Relaxed point defects in ZnSn2O5 (Cmcm)

Each is one defect in a periodic cell, named by the atoms that it adds and removes. Nearby atoms may have rearranged, and its site needn't be the most stable one. Unless it was free, the lattice is the bulk crystal's, which may come from another functional.

O in place of one Sn atom (O51Sn19Zn10, charge -4), loosely relaxed in r2SCAN:
80
Lattice="0 0 -10.28 0 10.3259 0 9.842 5.163 0" pbc="T T T"
O 3.96 3.315 -9.898
O 1.991 8.403 -9.938
O 5.812 8.349 -9.65
Sn 1.998 3.765 -9.613
Sn 5.921 3.766 -9.558
Sn 3.886 8.963 -9.596
O 0.033 3.185 -9.5
Sn 7.859 8.829 -9.493
Sn 0.033 8.92 -9.514
O 7.9 13.514 -9.412
O 2.047 5.73 -9.172
O 5.629 5.699 -9.085
O 3.871 10.896 -9.097
O 0.273 0.538 -9.039
O 7.997 10.782 -9.026
O 2.216 2.922 -7.731
Zn 2.054 6.932 -7.66
Zn 5.824 7.103 -7.678
O 7.662 8.011 -7.661
O 0.415 8.078 -7.723
O 3.82 8.106 -7.682
Zn 7.536 12.083 -7.695
Zn 3.901 12.205 -7.666
O 5.673 13.193 -7.727
Zn 0.066 1.879 -7.583
O 8.974 5.57 -6.518
O 0.051 3.467 -6.32
O 2.447 5.678 -6.263
O 5.859 5.752 -6.295
O 7.473 10.793 -6.26
O 7.817 13.415 -6.253
O 3.919 10.95 -6.217
O 0.676 0.483 -6.116
Sn 9.806 14.072 -5.892
Sn 1.968 3.731 -5.755
Sn 5.947 3.815 -5.832
Sn 7.957 8.924 -5.773
O 5.827 8.39 -5.739
Sn 3.927 9.022 -5.722
O 3.997 3.3 -5.604
O 2.013 8.465 -5.445
O 0.077 6.793 -5.234
Sn 1.977 6.618 -4.482
O 7.865 7.359 -4.489
Sn 8.015 11.895 -4.522
O 6.025 12.444 -4.53
Sn 6.001 6.663 -4.44
Sn 3.993 11.89 -4.36
O 2.076 2.167 -4.318
O 3.987 7.208 -4.227
O 8.95 14.018 -4.086
O 1.738 4.725 -3.963
O 6.009 4.722 -3.965
O 8.175 9.963 -3.956
O 4.108 9.925 -3.885
Zn 1.543 3.277 -2.673
Zn 8.018 8.488 -2.687
Zn 6.103 3.33 -2.607
O 1.653 7.447 -2.611
O 4.301 2.338 -2.478
O 6.079 7.515 -2.462
Zn 4.209 8.502 -2.544
O 7.789 12.475 -2.421
Zn 9.738 13.641 -2.438
O 9.688 7.608 -2.241
O 1.849 4.626 -1.205
O 4.012 9.851 -1.154
O 6.148 4.619 -1.126
O 7.79 9.678 -1.076
O 9.711 14.973 -1.085
Sn 1.935 6.581 -0.766
O 3.927 7.135 -0.829
Sn 3.984 11.807 -0.678
Sn 0.001 1.43 -0.57
O 2.001 1.98 -0.628
Sn 5.911 6.568 -0.646
Sn 7.877 11.627 -0.595
O 9.797 12.291 -0.497
O 5.967 12.21 -0.277
O 7.849 6.966 -0.174

O in place of one Sn atom (O51Sn19Zn10, charge -3, atomic moments summing to 0.9 μB), loosely relaxed in r2SCAN:
80
Lattice="0 0 -10.28 0 10.3259 0 9.842 5.163 0" pbc="T T T"
O 3.973 3.301 -9.885
O 1.999 8.395 -9.892
Sn 2.015 3.772 -9.639
Sn 5.937 3.764 -9.568
O 5.799 8.337 -9.646
Sn 3.89 8.977 -9.589
O 0.023 3.221 -9.518
Sn 0.034 8.905 -9.482
Sn 7.823 8.851 -9.535
O 7.906 13.519 -9.394
O 2.085 5.728 -9.167
O 5.646 5.694 -9.089
O 3.914 10.908 -9.097
O 0.168 0.548 -8.982
O 7.918 10.795 -9.039
Zn 0.043 2.143 -7.738
O 2.177 2.913 -7.745
Zn 2.106 6.944 -7.673
Zn 5.831 7.097 -7.687
O 7.695 8.006 -7.695
O 0.444 8.087 -7.669
O 3.828 8.116 -7.674
Zn 7.5 12.089 -7.678
Zn 3.895 12.222 -7.666
O 5.688 13.177 -7.728
O 9.08 5.871 -6.468
O 0.053 3.527 -6.299
O 5.875 5.735 -6.308
O 7.504 10.777 -6.257
O 0.531 0.392 -6.17
O 2.395 5.7 -6.242
O 3.871 10.931 -6.232
O 7.85 13.435 -6.241
Sn 1.976 3.741 -5.756
Sn 5.949 3.801 -5.835
O 5.836 8.365 -5.763
Sn 7.941 8.879 -5.785
Sn 9.829 13.898 -5.788
Sn 3.941 9.008 -5.723
O 3.993 3.273 -5.648
O 2.026 8.439 -5.413
O 0.033 6.781 -5.023
O 7.891 7.268 -4.55
Sn 7.934 11.763 -4.469
O 6.004 12.42 -4.542
O 2.031 2.14 -4.371
Sn 2.019 6.601 -4.419
Sn 6.005 6.635 -4.445
Sn 3.956 11.874 -4.378
O 4.011 7.206 -4.223
O 9.008 14.304 -4.064
O 5.969 4.695 -3.971
O 1.808 4.701 -3.942
O 4.125 9.916 -3.893
O 8.089 9.853 -3.943
Zn 1.545 3.249 -2.685
Zn 8.035 8.398 -2.668
Zn 6.065 3.315 -2.604
O 1.641 7.455 -2.587
O 4.246 2.336 -2.503
O 6.104 7.497 -2.481
Zn 4.256 8.507 -2.54
O 7.83 12.488 -2.475
Zn 9.762 13.694 -2.485
O 9.714 7.576 -2.24
O 1.847 4.627 -1.214
O 4.012 9.852 -1.155
O 6.154 4.618 -1.14
O 7.803 9.7 -1.109
O 9.745 14.956 -1.052
O 3.933 7.137 -0.856
Sn 1.943 6.585 -0.758
Sn 5.901 6.556 -0.655
Sn 3.988 11.81 -0.685
O 1.994 1.959 -0.577
Sn 9.837 6.575 -0.56
Sn 7.892 11.642 -0.618
O 9.803 12.284 -0.452
O 5.985 12.253 -0.367
O 7.844 6.998 -0.226

O in place of one Sn atom (O51Sn19Zn10, charge +1, atomic moments summing to 1 μB), loosely relaxed in r2SCAN:
80
Lattice="0 0 -10.28 0 10.3259 0 9.842 5.163 0" pbc="T T T"
O 3.99 3.16 -9.725
O 5.857 8.333 -9.742
Sn 1.993 3.644 -9.594
Sn 5.926 3.75 -9.594
O 1.964 8.251 -9.592
Sn 7.847 8.815 -9.609
Sn 3.916 8.905 -9.599
O 7.872 13.417 -9.62
Sn 9.84 14.012 -9.585
O 9.84 8.294 -9.521
O 2.016 5.6 -9.166
O 7.804 10.77 -9.176
O 5.768 5.68 -9.101
O 4.095 10.836 -9.108
O 9.829 5.606 -8.978
Zn 2.117 6.961 -7.788
Zn 7.73 12.126 -7.794
O 9.824 13.025 -7.75
O 2.135 2.808 -7.713
Zn 5.882 7.051 -7.719
Zn 9.815 7.185 -7.724
O 3.948 8.02 -7.692
O 7.708 7.977 -7.72
Zn 3.962 12.214 -7.732
O 5.907 13.188 -7.687
O 2.054 5.732 -6.305
O 6.001 5.77 -6.269
O 9.838 8.543 -6.258
O 3.86 10.935 -6.28
O 7.788 10.905 -6.3
O 9.835 5.64 -6.246
Sn 9.841 13.879 -5.953
Sn 1.92 3.744 -5.837
Sn 5.881 3.828 -5.804
Sn 7.918 8.916 -5.836
Sn 3.963 8.992 -5.814
O 3.944 3.284 -5.713
O 1.98 8.401 -5.738
O 5.903 8.445 -5.721
O 7.862 13.574 -5.705
O 0.004 0.83 -4.868
Sn 2.013 6.636 -4.461
O 3.962 7.23 -4.471
O 0.007 7.266 -4.473
Sn 7.834 11.807 -4.454
O 1.97 2.184 -4.417
Sn 5.963 6.678 -4.406
O 7.872 7.355 -4.402
Sn 3.882 11.841 -4.415
O 5.88 12.392 -4.444
O 0.014 10.009 -4.182
O 1.81 4.724 -3.989
O 3.924 9.879 -3.954
O 8.028 9.892 -3.988
O 5.904 4.716 -3.942
Zn 1.755 3.261 -2.708
Zn 8.14 8.435 -2.714
Zn 5.844 3.316 -2.569
O 1.926 7.487 -2.562
Zn 4.004 8.482 -2.581
O 7.939 12.663 -2.563
O 3.899 2.375 -2.514
O 5.903 7.536 -2.514
Zn 0.019 8.294 -2.459
O 0.018 2.457 -2.262
O 1.941 4.524 -1.213
O 6.002 4.631 -1.159
O 0.009 9.739 -1.162
O 7.927 9.698 -1.224
O 3.818 9.787 -1.164
Sn 1.979 6.49 -0.727
Sn 5.89 6.576 -0.693
O 3.903 7.124 -0.661
Sn 3.949 11.731 -0.696
Sn 7.864 11.662 -0.737
O 5.933 12.294 -0.706
Sn 0.002 1.352 -0.594
O 0.004 7.069 -0.6
O 1.978 1.849 -0.419
O 7.867 7.023 -0.449
